Relaxed structures from a DFT study of the aqueous cleavage of the Si-C bond of SiF3-CH3 (a cluster model of a low-k organosilicate) by water (helped by NH3); 3 further explicit waters

They can include metastable forms and fragments. Learned potentials proposed many of the starting structures.

The reactants' complex (1 C, 3 F, 14 H, 1 N, 4 O and 1 Si atoms, singlet), relaxed in B3LYP-D4 in a continuum of water:
24
pbc="F F F"
F 2.249 0.624 -0.68
Si 1.09 0.464 -1.769
F 1.275 1.725 -2.741
F -0.285 0.748 -1.01
C 1.135 -1.111 -2.672
O -1.653 -2.327 -0.565
N 0.746 2.709 1.478
O -2.635 -0.266 0.972
O 0.771 -1.865 0.836
O -0.282 0.321 2.241
H 1.062 -1.956 -1.973
H 0.294 -1.158 -3.382
H 2.079 -1.19 -3.234
H -2.083 -1.59 -0.064
H -1.59 -2.006 -1.477
H 1.709 2.609 1.149
H 0.208 3.092 0.697
H 0.757 3.426 2.206
H -1.829 -0.027 1.496
H -3.294 -0.541 1.627
H 0.468 -1.098 1.369
H -0.018 -2.101 0.302
H 0.106 1.226 1.986
H -0.277 0.292 3.21

The products' complex (1 C, 3 F, 14 H, 1 N, 4 O and 1 Si atoms, singlet), relaxed in B3LYP-D4 in a continuum of water:
24
pbc="F F F"
F 2.013 -0.637 0.108
Si 2.13 0.919 -0.542
F 2.258 2.491 -1.212
F 3.754 0.735 -0.701
C -2.289 0.994 -0.283
O 1.147 0.426 -1.806
N -0.405 -1.853 -1.36
O -0.123 0.259 2.625
O 1.546 1.545 0.898
O -1.106 -1.941 1.348
H -2.705 0.772 0.711
H -2.691 1.951 -0.645
H -2.566 0.192 -0.982
H -1.195 1.055 -0.215
H 0.922 1.115 -2.447
H 0.148 -0.989 -1.568
H -1.26 -1.862 -1.926
H 0.156 -2.678 -1.595
H -0.73 -1.161 1.835
H 0.403 0.033 3.406
H 0.507 0.72 2.015
H 1.45 2.509 0.906
H -0.705 -2.716 1.769
H -0.658 -1.881 -0.34

An intermediate (1 C, 3 F, 14 H, 1 N, 4 O and 1 Si atoms, singlet), relaxed in B3LYP-D4 in a continuum of water:
24
pbc="F F F"
F 0.241 0.585 -2.111
Si -0.947 -0.201 -1.116
F 0.254 -1.18 -0.542
F -2.037 -0.984 0.034
C -1.98 -0.781 -2.554
O 1.213 2.001 0.99
N 1.452 -0.527 2.174
O 2.687 1.447 -1.313
O -1.167 1.261 -0.313
O -1.196 -1.412 2.561
H -1.636 -0.389 -3.521
H -3.033 -0.491 -2.408
H -1.958 -1.883 -2.597
H 0.339 1.863 0.561
H 1.393 0.44 1.761
H 1.928 -1.148 1.511
H 1.984 -0.5 3.049
H 0.487 -0.893 2.356
H -1.556 -1.319 1.65
H 1.842 1.131 -1.701
H 1.845 1.923 0.239
H -1.838 1.217 0.385
H 2.954 2.197 -1.865
H -1.27 -2.357 2.767

An intermediate (1 C, 3 F, 14 H, 1 N, 4 O and 1 Si atoms, singlet), relaxed in B3LYP-D4 in a continuum of water:
24
pbc="F F F"
F 1.668 -1.84 -0.793
Si 1.214 -0.345 -0.06
F 0.522 1.113 0.519
F 1.655 -0.855 1.505
C 2.878 0.463 -0.524
O 0.526 0.207 -1.98
N -1.049 -1.047 2.742
O -2.709 0.39 -0.125
O -0.426 -1.018 0.099
O -1.574 1.875 -2.086
H 3.681 0.055 0.113
H 3.173 0.263 -1.567
H 2.87 1.556 -0.384
H 1.232 0.595 -2.521
H -0.225 0.867 -2.005
H -0.81 -1.082 1.706
H -0.871 -0.103 3.102
H -2.037 -1.281 2.891
H -2.104 1.425 -1.379
H -1.886 -0.166 -0.058
H -3.4 -0.214 -0.435
H -0.484 -1.906 -0.281
H -1.379 2.758 -1.736
H -0.463 -1.713 3.257
